Relaxed surfaces of BiPr3O6 (Ia-3)

Miller indices refer to the conventional cell with roughly a = 11.2 Å. A slab's termination, or an adsorbate's site, needn't be the most stable one. Unless it was free, the lattice is the bulk crystal's, which may come from another functional.

A (111) slab (16 Bi, 96 O and 48 Pr atoms), relaxed in r2SCAN:
160
Lattice="15.8737 0 0 7.9369 13.7471 0 0 0 27.4697" pbc="T T F"
O 15.805 1.969 7.997
O 4.049 2.097 8.012
O 12.033 2.458 8.012
O 7.729 9.192 8.012
O 22.14 12.703 7.997
O 9.676 12.822 7.997
O 7.765 2.27 8.515
O 10.025 5.59 8.515
O 6.02 5.888 8.515
O 13.474 5.502 8.611
O 20.245 8.918 8.611
O 13.902 13.074 8.611
Pr 12.223 0.197 8.673
Pr 1.996 3.063 8.673
Pr 9.99 3.188 8.731
Pr 5.703 3.502 8.731
Pr 8.118 7.057 8.731
Pr 9.592 10.486 8.673
Bi 0 0 8.925
Bi 7.971 0.092 8.892
Bi 4.032 6.798 8.892
Bi 11.808 6.857 8.892
Pr 14.056 3.25 8.978
Pr 21.905 10.548 8.978
Pr 11.66 13.696 8.978
Pr 15.479 6.7 9.261
Pr 18.205 10.055 9.261
Pr 13.937 10.739 9.261
O 17.522 7.831 9.506
O 13.894 8.404 9.506
O 16.204 11.259 9.506
O 16.154 4.481 9.65
O 11.677 11.263 9.65
O 19.79 11.75 9.65
O 10.199 0.909 9.703
O 3.624 4.46 9.703
O 9.987 8.378 9.703
O 13.648 1.143 10.076
O 2.103 1.356 10.076
O 8.059 11.248 10.076
O 7.683 0.107 11.042
O 6.038 3.307 10.992
O 9.991 3.576 10.992
O 11.94 6.6 11.042
O 7.782 6.864 10.992
O 4.188 7.04 11.042
O 13.874 3.798 11.482
O 21.521 10.116 11.482
O 12.226 13.579 11.482
O 15.565 6.845 11.57
O 18.037 10.057 11.57
O 14.02 10.592 11.57
Pr 9.736 1.355 11.929
Pr 4.242 4.638 11.929
Pr 17.818 7.652 11.932
Pr 9.832 7.754 11.929
Pr 13.592 8.237 11.932
Pr 16.211 11.605 11.932
Bi 15.887 4.447 12.041
Bi 11.782 11.511 12.041
Bi 19.952 11.535 12.041
Bi 7.937 4.582 12.068
Pr 2.252 1.013 12.336
Pr 5.973 1.353 12.268
Pr 13.871 1.444 12.336
Pr 11.715 4.496 12.268
Pr 6.122 7.897 12.268
Pr 7.688 11.29 12.336
O 16.096 2.212 12.657
O 9.741 12.448 12.657
O 21.784 12.834 12.657
O 11.714 2.121 13.05
O 3.917 2.542 13.05
O 18.23 5.582 12.966
O 11.593 8.915 12.966
O 8.18 9.084 13.05
O 17.798 12.996 12.966
O 8.002 2.562 13.17
O 6.154 5.536 13.17
O 9.654 5.649 13.17
O 14.157 8.098 14.3
O 17.656 8.211 14.3
O 15.809 11.185 14.3
O 15.631 4.663 14.42
O 19.894 11.205 14.42
O 12.097 11.626 14.42
O 6.013 0.751 14.504
O 12.217 4.832 14.504
O 5.581 8.165 14.504
O 2.027 0.913 14.813
O 14.07 1.299 14.813
O 7.714 11.535 14.813
Pr 16.123 2.457 15.134
Pr 9.94 12.303 15.134
Pr 21.558 12.734 15.134
Pr 17.688 5.85 15.202
Pr 12.095 9.251 15.202
Pr 17.837 12.394 15.202
Bi 3.858 2.212 15.429
Bi 12.029 2.236 15.429
Bi 15.874 9.165 15.401
Bi 7.923 9.3 15.429
Pr 7.599 2.142 15.537
Pr 10.219 5.51 15.537
Pr 13.979 5.993 15.541
Pr 5.992 6.095 15.537
Pr 19.568 9.109 15.541
Pr 14.074 12.392 15.541
O 9.791 3.155 15.899
O 5.774 3.69 15.899
O 8.246 6.902 15.899
O 11.585 0.168 15.988
O 2.29 3.631 15.988
O 9.936 9.949 15.988
O 19.622 6.707 16.427
O 11.871 7.147 16.427
O 16.128 13.64 16.427
O 16.029 6.883 16.477
O 13.82 10.171 16.477
O 17.772 10.44 16.477
O 15.751 2.499 17.393
O 21.708 12.391 17.393
O 10.163 12.604 17.393
O 4.021 1.998 17.82
O 12.133 2.484 17.82
O 13.823 5.369 17.766
O 7.656 9.266 17.82
O 20.186 9.287 17.766
O 13.611 12.838 17.766
O 7.606 2.488 17.963
O 9.916 5.343 17.963
O 6.288 5.916 17.963
Pr 9.874 3.008 18.208
Pr 5.605 3.692 18.208
Pr 8.331 7.047 18.208
Bi 0 0 18.545
Pr 12.15 0.051 18.492
Pr 1.906 3.199 18.492
Pr 9.755 10.497 18.492
Bi 12.002 6.89 18.578
Bi 19.779 6.949 18.578
Bi 15.84 13.655 18.578
Pr 15.693 6.69 18.738
Pr 18.107 10.245 18.738
Pr 13.821 10.559 18.738
Pr 14.219 3.261 18.797
Pr 21.814 10.684 18.797
Pr 11.588 13.55 18.797
O 9.909 0.673 18.858
O 3.565 4.829 18.858
O 10.337 8.245 18.858
O 17.79 7.86 18.955
O 13.785 8.157 18.955
O 16.046 11.477 18.955
O 14.134 0.925 19.473
O 1.671 1.044 19.473
O 16.082 4.555 19.457
O 11.778 11.289 19.457
O 19.762 11.65 19.457
O 8.006 11.778 19.473

A (110) slab (8 Bi, 48 O and 24 Pr atoms), relaxed in r2SCAN with the first 33 atoms held:
80
Lattice="9.7206 0 0 -3.2402 9.1647 0 0 0 30.021" pbc="T T F"
O 7.247 6.556 11.977
Bi 1.62 2.291 12.069
Bi 4.86 6.874 12.069
O 2.474 7.191 12.16
O 8.954 2.054 12.298
Pr -1.415 4.437 12.32
O 2.341 0.014 12.389
Pr 1.825 5.583 13.801
O 5.581 0.861 13.905
O 5.581 8.289 13.88
O 4.289 5.51 13.971
Pr 4.655 3.147 14.053
O 7.006 3.589 14.134
Pr -1.825 7.729 14.053
O 2.192 3.258 14.2
O -0.526 5.734 14.225
Pr 7.895 1.291 14.304
O -0.767 9.085 15.717
O 2.192 6.835 15.808
Pr 4.655 7.019 15.786
O -0.526 2.438 15.946
Bi 4.86 0 16.037
Bi -1.62 4.582 16.037
O 7.006 6.727 16.128
Pr 1.825 2.146 16.288
O 4.289 2.329 16.266
O 7.247 0.08 16.357
O 7.006 3.431 17.849
Pr -1.415 7.874 17.77
O -0.526 5.576 17.94
O 4.289 5.907 17.874
Pr 8.306 1.436 18.021
Pr 1.825 6.018 18.021
O 8.759 1.994 7.941
O 5.747 4.493 7.852
Pr 1.283 2.435 8.01
Bi 7.891 4.522 8.162
O 2.906 7.371 8.303
Bi 1.589 9.117 8.272
O 3.544 1.916 8.428
Pr 5.084 6.652 8.446
O 0.876 4.473 8.624
O -2.197 6.618 8.624
Pr 4.933 3.23 9.688
O 0.535 8.098 9.826
O 5.877 0.913 9.878
O 0.992 1.313 10.004
Pr 8.278 1.365 10.038
Pr 1.83 6.006 9.999
O 7.402 3.72 10.119
O 4.148 5.435 10.198
O 5.462 8.192 10.218
Pr -1.839 8.138 10.334
O 4.068 2.513 11.841
O 0.895 4.584 11.783
Pr 4.636 0.151 11.86
O 2.24 3.723 17.941
Pr 4.606 3.592 18.233
O 0.894 8.346 18.207
O 0.905 0.91 18.255
Pr 7.886 4.682 19.737
O 7.199 7.069 19.737
O 4.167 9.102 19.741
O 3.951 2.015 19.981
Bi 1.481 2.293 20.132
O -0.844 2.56 20.126
Bi 4.87 6.863 20.081
O 2.405 6.597 20.279
O 5.572 4.564 20.393
Pr 1.76 9.026 20.372
O 1.009 0.757 21.508
Pr 8.258 0.86 21.678
O -0.839 5.459 21.725
Pr 4.59 3.129 21.847
Pr -1.842 7.676 21.854
O 6.031 1.355 22.043
O 2.39 3.754 22.015
O 0.483 8.032 22
Pr 1.312 5.819 22.105
O 5.476 7.756 22.107

A (111) slab with H added as an adsorbate (12 Bi, 1 H, 72 O and 36 Pr atoms, net moment 1 μB), relaxed in RPBE with the first 77 atoms held:
121
Lattice="16.0917 0 0 8.0459 13.9358 0 0 0 24.3583" pbc="T T F"
O 16.026 2.057 6.751
O 22.389 12.85 6.751
O 9.861 12.964 6.751
O 4.094 2.121 6.867
O 12.208 2.485 6.867
O 7.836 9.33 6.867
O 7.86 2.331 7.228
O 10.143 5.642 7.228
O 6.135 5.963 7.228
O 13.676 5.555 7.323
O 20.534 9.066 7.323
O 14.065 13.25 7.323
Pr 10.119 3.212 7.533
Pr 5.768 3.567 7.533
Pr 8.251 7.158 7.533
Bi 0 0 7.617
Bi 8.03 0.113 7.63
Pr 12.428 0.202 7.552
Pr 2.007 3.072 7.552
Bi 4.129 6.925 7.63
Bi 11.979 6.897 7.63
Pr 9.703 10.662 7.552
Pr 14.256 3.293 7.813
Pr 22.203 10.7 7.813
Pr 11.816 13.879 7.813
Pr 15.705 6.792 7.956
Pr 18.449 10.205 7.956
Pr 14.121 10.875 7.956
O 17.767 7.945 8.127
O 14.089 8.512 8.127
O 16.419 11.414 8.127
O 10.341 0.949 8.507
O 3.697 4.506 8.507
O 16.392 4.57 8.496
O 10.099 8.481 8.507
O 11.853 11.391 8.496
O 20.03 11.911 8.496
O 13.912 1.11 8.958
O 2.051 1.333 8.958
O 8.175 11.493 8.958
O 7.799 0.115 9.848
O 6.191 3.436 9.847
O 10.021 3.644 9.847
O 12.093 6.696 9.848
O 7.926 6.856 9.847
O 4.246 7.124 9.848
O 13.941 3.782 10.266
O 15.773 6.999 10.275
O 18.235 10.16 10.275
O 21.938 10.183 10.266
O 14.267 10.712 10.275
O 12.396 13.907 10.266
Pr 18.075 7.728 10.621
Pr 13.747 8.354 10.621
Pr 16.453 11.789 10.621
Pr 9.897 1.313 10.745
Pr 4.235 4.708 10.745
Pr 10.006 7.914 10.745
Bi 8.046 4.645 10.929
Bi 16.092 4.645 10.929
Bi 12.069 11.613 10.929
Bi 20.115 11.613 10.929
Pr 6.086 1.376 11.113
Pr 11.857 4.582 11.113
Pr 6.195 7.977 11.113
Pr 2.345 0.937 11.238
Pr 14.108 1.562 11.238
Pr 7.685 11.437 11.238
O 16.411 2.291 11.583
O 18.242 5.509 11.592
O 11.742 9.319 11.592
O 9.871 12.514 11.583
O 18.292 13.044 11.592
O 21.994 13.066 11.583
O 11.846 2.166 12.011
O 3.999 2.594 12.011
O 8.293 9.175 12.011
O 8.164 2.219 12.017
O 5.887 5.758 12.016
O 10.082 5.958 12.006
O 18.209 8.221 12.934
O 15.986 11.649 12.933
O 14.251 8.093 12.97
O 20.157 11.31 13.347
O 5.939 0.776 13.382
O 12.438 4.74 13.376
O 15.776 4.736 13.371
O 5.775 8.404 13.392
O 12.274 11.826 13.376
O 1.989 0.784 13.735
O 14.429 1.328 13.735
O 7.71 11.822 13.729
Pr 16.475 2.496 13.901
Pr 9.998 12.371 13.907
Pr 21.779 13.021 13.895
Pr 17.921 5.981 14.032
Pr 12.226 9.381 14.047
Pr 18.056 12.599 14.007
Bi 4.109 2.38 14.222
Bi 11.97 2.393 14.219
Bi 8.031 9.181 14.227
Bi 15.871 9.154 14.215
Pr 7.84 2.143 14.286
Pr 10.271 5.715 14.271
Pr 5.99 6.034 14.287
Pr 14.048 6.177 14.313
Pr 19.814 9.051 14.273
Pr 14.438 12.564 14.284
O 11.645 0.231 14.514
O 2.398 3.745 14.532
O 9.97 3.313 14.605
O 5.932 3.631 14.619
O 8.227 6.98 14.616
O 10.057 10.02 14.591
O 11.991 7.175 14.906
O 19.974 6.797 14.957
O 16.306 13.874 14.976
O 14.212 10.215 15.146
O 16.087 7.198 15.168
O 18.165 10.548 15.488
H 17.844 10.566 16.402

A (111) slab with H added as an adsorbate (12 Bi, 1 H, 72 O and 36 Pr atoms, net moment 1 μB), relaxed in RPBE with the first 77 atoms held:
121
Lattice="16.0917 0 0 8.0459 13.9358 0 0 0 24.3583" pbc="T T F"
O 16.026 2.057 6.751
O 22.389 12.85 6.751
O 9.861 12.964 6.751
O 4.094 2.121 6.867
O 12.208 2.485 6.867
O 7.836 9.33 6.867
O 7.86 2.331 7.228
O 10.143 5.642 7.228
O 6.135 5.963 7.228
O 13.676 5.555 7.323
O 20.534 9.066 7.323
O 14.065 13.25 7.323
Pr 10.119 3.212 7.533
Pr 5.768 3.567 7.533
Pr 8.251 7.158 7.533
Bi 0 0 7.617
Bi 8.03 0.113 7.63
Pr 12.428 0.202 7.552
Pr 2.007 3.072 7.552
Bi 4.129 6.925 7.63
Bi 11.979 6.897 7.63
Pr 9.703 10.662 7.552
Pr 14.256 3.293 7.813
Pr 22.203 10.7 7.813
Pr 11.816 13.879 7.813
Pr 15.705 6.792 7.956
Pr 18.449 10.205 7.956
Pr 14.121 10.875 7.956
O 17.767 7.945 8.127
O 14.089 8.512 8.127
O 16.419 11.414 8.127
O 10.341 0.949 8.507
O 3.697 4.506 8.507
O 16.392 4.57 8.496
O 10.099 8.481 8.507
O 11.853 11.391 8.496
O 20.03 11.911 8.496
O 13.912 1.11 8.958
O 2.051 1.333 8.958
O 8.175 11.493 8.958
O 7.799 0.115 9.848
O 6.191 3.436 9.847
O 10.021 3.644 9.847
O 12.093 6.696 9.848
O 7.926 6.856 9.847
O 4.246 7.124 9.848
O 13.941 3.782 10.266
O 15.773 6.999 10.275
O 18.235 10.16 10.275
O 21.938 10.183 10.266
O 14.267 10.712 10.275
O 12.396 13.907 10.266
Pr 18.075 7.728 10.621
Pr 13.747 8.354 10.621
Pr 16.453 11.789 10.621
Pr 9.897 1.313 10.745
Pr 4.235 4.708 10.745
Pr 10.006 7.914 10.745
Bi 8.046 4.645 10.929
Bi 16.092 4.645 10.929
Bi 12.069 11.613 10.929
Bi 20.115 11.613 10.929
Pr 6.086 1.376 11.113
Pr 11.857 4.582 11.113
Pr 6.195 7.977 11.113
Pr 2.345 0.937 11.238
Pr 14.108 1.562 11.238
Pr 7.685 11.437 11.238
O 16.411 2.291 11.583
O 18.242 5.509 11.592
O 11.742 9.319 11.592
O 9.871 12.514 11.583
O 18.292 13.044 11.592
O 21.994 13.066 11.583
O 11.846 2.166 12.011
O 3.999 2.594 12.011
O 8.293 9.175 12.011
O 8.166 2.264 12.004
O 10.038 5.927 11.991
O 5.698 5.926 12.162
O 14.04 7.949 12.913
O 18.209 8.196 12.93
O 15.927 11.756 12.894
H 21.573 9.856 13.183
O 5.623 8.888 13.319
O 5.924 0.817 13.388
O 12.406 4.735 13.39
O 15.793 4.729 13.379
O 20.23 11.251 13.423
O 12.27 11.839 13.366
O 2.025 0.793 13.745
O 14.438 1.336 13.737
O 7.723 11.799 13.741
Pr 16.474 2.51 13.902
Pr 10.026 12.376 13.9
Pr 21.779 13.038 13.914
Pr 17.91 5.977 14.019
Pr 12.307 9.34 14.032
Pr 17.999 12.562 14.039
Bi 4.085 2.345 14.221
Bi 11.958 2.384 14.223
Bi 16.004 9.283 14.213
Pr 7.844 2.145 14.29
Pr 10.28 5.716 14.272
Pr 14.057 6.204 14.323
Bi 8.129 9.222 14.26
Pr 14.413 12.581 14.314
Pr 5.949 5.932 14.41
O 11.658 0.204 14.523
O 2.408 3.739 14.543
Pr 19.535 9.11 14.474
O 9.961 3.318 14.616
O 8.151 6.988 14.565
O 10.093 10.008 14.592
O 5.936 3.629 14.695
O 20.002 6.852 14.993
O 11.96 7.165 14.962
O 16.297 13.904 14.977
O 16.147 7.242 15.108
O 14.229 10.257 15.11
O 17.716 10.428 15.146

A (111) slab (12 Bi, 72 O and 36 Pr atoms), relaxed in RPBE with the first 77 atoms held:
120
Lattice="16.0917 0 0 8.0459 13.9358 0 0 0 24.3583" pbc="T T F"
O 16.026 2.057 6.751
O 22.389 12.85 6.751
O 9.861 12.964 6.751
O 4.094 2.121 6.867
O 12.208 2.485 6.867
O 7.836 9.33 6.867
O 7.86 2.331 7.228
O 10.143 5.642 7.228
O 6.135 5.963 7.228
O 13.676 5.555 7.323
O 20.534 9.066 7.323
O 14.065 13.25 7.323
Pr 10.119 3.212 7.533
Pr 5.768 3.567 7.533
Pr 8.251 7.158 7.533
Bi 0 0 7.617
Bi 8.03 0.113 7.63
Pr 12.428 0.202 7.552
Pr 2.007 3.072 7.552
Bi 4.129 6.925 7.63
Bi 11.979 6.897 7.63
Pr 9.703 10.662 7.552
Pr 14.256 3.293 7.813
Pr 22.203 10.7 7.813
Pr 11.816 13.879 7.813
Pr 15.705 6.792 7.956
Pr 18.449 10.205 7.956
Pr 14.121 10.875 7.956
O 17.767 7.945 8.127
O 14.089 8.512 8.127
O 16.419 11.414 8.127
O 10.341 0.949 8.507
O 3.697 4.506 8.507
O 16.392 4.57 8.496
O 10.099 8.481 8.507
O 11.853 11.391 8.496
O 20.03 11.911 8.496
O 13.912 1.11 8.958
O 2.051 1.333 8.958
O 8.175 11.493 8.958
O 7.799 0.115 9.848
O 6.191 3.436 9.847
O 10.021 3.644 9.847
O 12.093 6.696 9.848
O 7.926 6.856 9.847
O 4.246 7.124 9.848
O 13.941 3.782 10.266
O 15.773 6.999 10.275
O 18.235 10.16 10.275
O 21.938 10.183 10.266
O 14.267 10.712 10.275
O 12.396 13.907 10.266
Pr 18.075 7.728 10.621
Pr 13.747 8.354 10.621
Pr 16.453 11.789 10.621
Pr 9.897 1.313 10.745
Pr 4.235 4.708 10.745
Pr 10.006 7.914 10.745
Bi 8.046 4.645 10.929
Bi 16.092 4.645 10.929
Bi 12.069 11.613 10.929
Bi 20.115 11.613 10.929
Pr 6.086 1.376 11.113
Pr 11.857 4.582 11.113
Pr 6.195 7.977 11.113
Pr 2.345 0.937 11.238
Pr 14.108 1.562 11.238
Pr 7.685 11.437 11.238
O 16.411 2.291 11.583
O 18.242 5.509 11.592
O 11.742 9.319 11.592
O 9.871 12.514 11.583
O 18.292 13.044 11.592
O 21.994 13.066 11.583
O 11.846 2.166 12.011
O 3.999 2.594 12.011
O 8.293 9.175 12.011
O 8.167 2.433 12.011
O 6.069 5.647 12.01
O 9.901 5.855 12.01
O 14.048 7.965 12.903
O 18.259 8.184 12.904
O 15.965 11.721 12.903
O 5.748 8.343 13.35
O 5.991 0.806 13.35
O 15.79 4.721 13.36
O 12.396 4.784 13.351
O 20.199 11.314 13.361
O 12.286 11.835 13.36
O 2.004 0.779 13.732
O 14.417 1.345 13.732
O 7.719 11.81 13.732
Pr 16.478 2.498 13.902
Pr 10.016 12.352 13.902
Pr 21.782 13.021 13.903
Pr 17.925 5.997 14.046
Pr 12.322 9.349 14.046
Pr 18.027 12.525 14.046
Bi 4.113 2.393 14.228
Bi 11.962 2.366 14.228
Bi 8.062 9.176 14.228
Pr 7.841 2.13 14.324
Pr 10.325 5.724 14.324
Pr 5.97 6.08 14.324
Pr 14.087 6.22 14.306
Pr 19.753 9.089 14.306
Bi 16.092 9.29 14.26
Pr 14.435 12.561 14.306
O 11.649 0.223 14.535
O 2.415 3.736 14.537
O 10.074 9.976 14.537
O 9.957 3.328 14.629
O 5.95 3.647 14.629
O 8.229 6.958 14.63
O 19.973 6.806 14.989
O 11.998 7.17 14.988
O 16.303 13.894 14.989
O 16.157 7.228 15.118
O 14.272 10.265 15.119
O 17.845 10.378 15.119
